Relaxed structures: F-43m GaAs(110) on F-43m LiZnP(110)

1 cell of GaAs(110) on 1 of LiZnP(110), with [1-10] along [1-10]; the film is strained by +0.7% and +0.7% in the plane and −0.2% along its normal. The learned potential PET-MAD placed the film on the substrate, for up to three pairs of terminations. DFT then relaxed up to 6 Å on each side of the interface, with the rest of the substrate held and the rest of the film rigid, and the same atoms of each slab alone.

The interface (12 As, 12 Ga, 11 Li, 11 P and 11 Zn atoms), relaxed in r2SCAN+rVV10:
57
Lattice="4.023 0 0 0 5.6894 0 0 0 57.6" pbc="T T F"
Li 0.002 5.625 6.594
P 2.013 1.413 6.785
Zn 0 2.505 7.227
Zn 2.013 0.046 8.78
P 0.001 4.304 8.78
Li 2.012 2.892 8.882
P 2.012 1.417 10.837
Zn 0 2.832 10.83
Li 0.002 5.682 10.82
Zn 2.011 0 12.825
Li 2.011 2.845 12.825
P 0 4.267 12.825
Li 0 0 14.837
P 2.011 1.422 14.837
Zn 0 2.845 14.837
Zn 2.011 0 16.848
Li 2.011 2.845 16.848
P 0 4.267 16.848
Li 0 0 18.86
P 2.011 1.422 18.86
Zn 0 2.845 18.86
Zn 2.011 0 20.871
Li 2.011 2.845 20.871
P 0 4.267 20.871
P 2.011 1.421 22.88
Zn 4.022 2.839 22.869
Li 0 5.684 22.875
Zn 2.011 0.002 24.897
Li 2.011 2.852 24.874
P 4.022 4.258 24.872
Li 4.022 0.053 26.782
P 2.01 1.462 26.907
Zn 4.022 2.857 26.915
Ga 2.01 0.118 28.912
As 4.021 4.353 28.894
As 2.01 1.575 30.881
Ga 4.021 2.98 30.91
Ga 2.01 0.146 32.873
As 4.021 4.424 32.883
As 2.01 1.572 34.866
Ga 4.021 2.988 34.867
Ga 2.01 0.143 36.859
As 4.022 4.417 36.859
As 2.01 1.572 38.851
Ga 4.021 2.988 38.852
Ga 2.01 0.143 40.844
As 4.022 4.417 40.844
As 2.01 1.572 42.836
Ga 4.021 2.988 42.837
Ga 2.01 0.143 44.829
As 4.022 4.417 44.829
As 2.012 1.546 46.835
Ga 0.001 2.973 46.805
As 0.003 4.428 48.797
Ga 2.015 0.156 48.894
Ga 4.019 2.585 50.366
As 2.008 1.398 51.034

The strained slab of F-43m GaAs(110) alone (12 As and 12 Ga atoms), relaxed in r2SCAN+rVV10:
24
Lattice="4.023 0 0 0 5.6894 0 0 0 35.84" pbc="T T F"
As 4.012 4.229 6.736
Ga 2.001 5.418 7.399
Ga 4.02 2.992 8.875
As 2.007 1.572 8.966
As 4.021 4.386 10.932
Ga 2.01 0.123 10.959
As 2.01 1.562 12.937
Ga 4.021 2.978 12.937
Ga 2.01 0.134 14.929
As 4.022 4.407 14.929
As 2.01 1.562 16.922
Ga 4.021 2.978 16.922
Ga 2.01 0.134 18.914
As 4.022 4.407 18.914
As 2.01 1.562 20.907
Ga 4.021 2.978 20.907
Ga 2.01 0.134 22.899
As 4.022 4.407 22.899
As 2.012 1.536 24.905
Ga 0.001 2.963 24.875
As 0.003 4.419 26.867
Ga 2.015 0.146 26.964
Ga 4.019 2.575 28.436
As 2.008 1.388 29.104
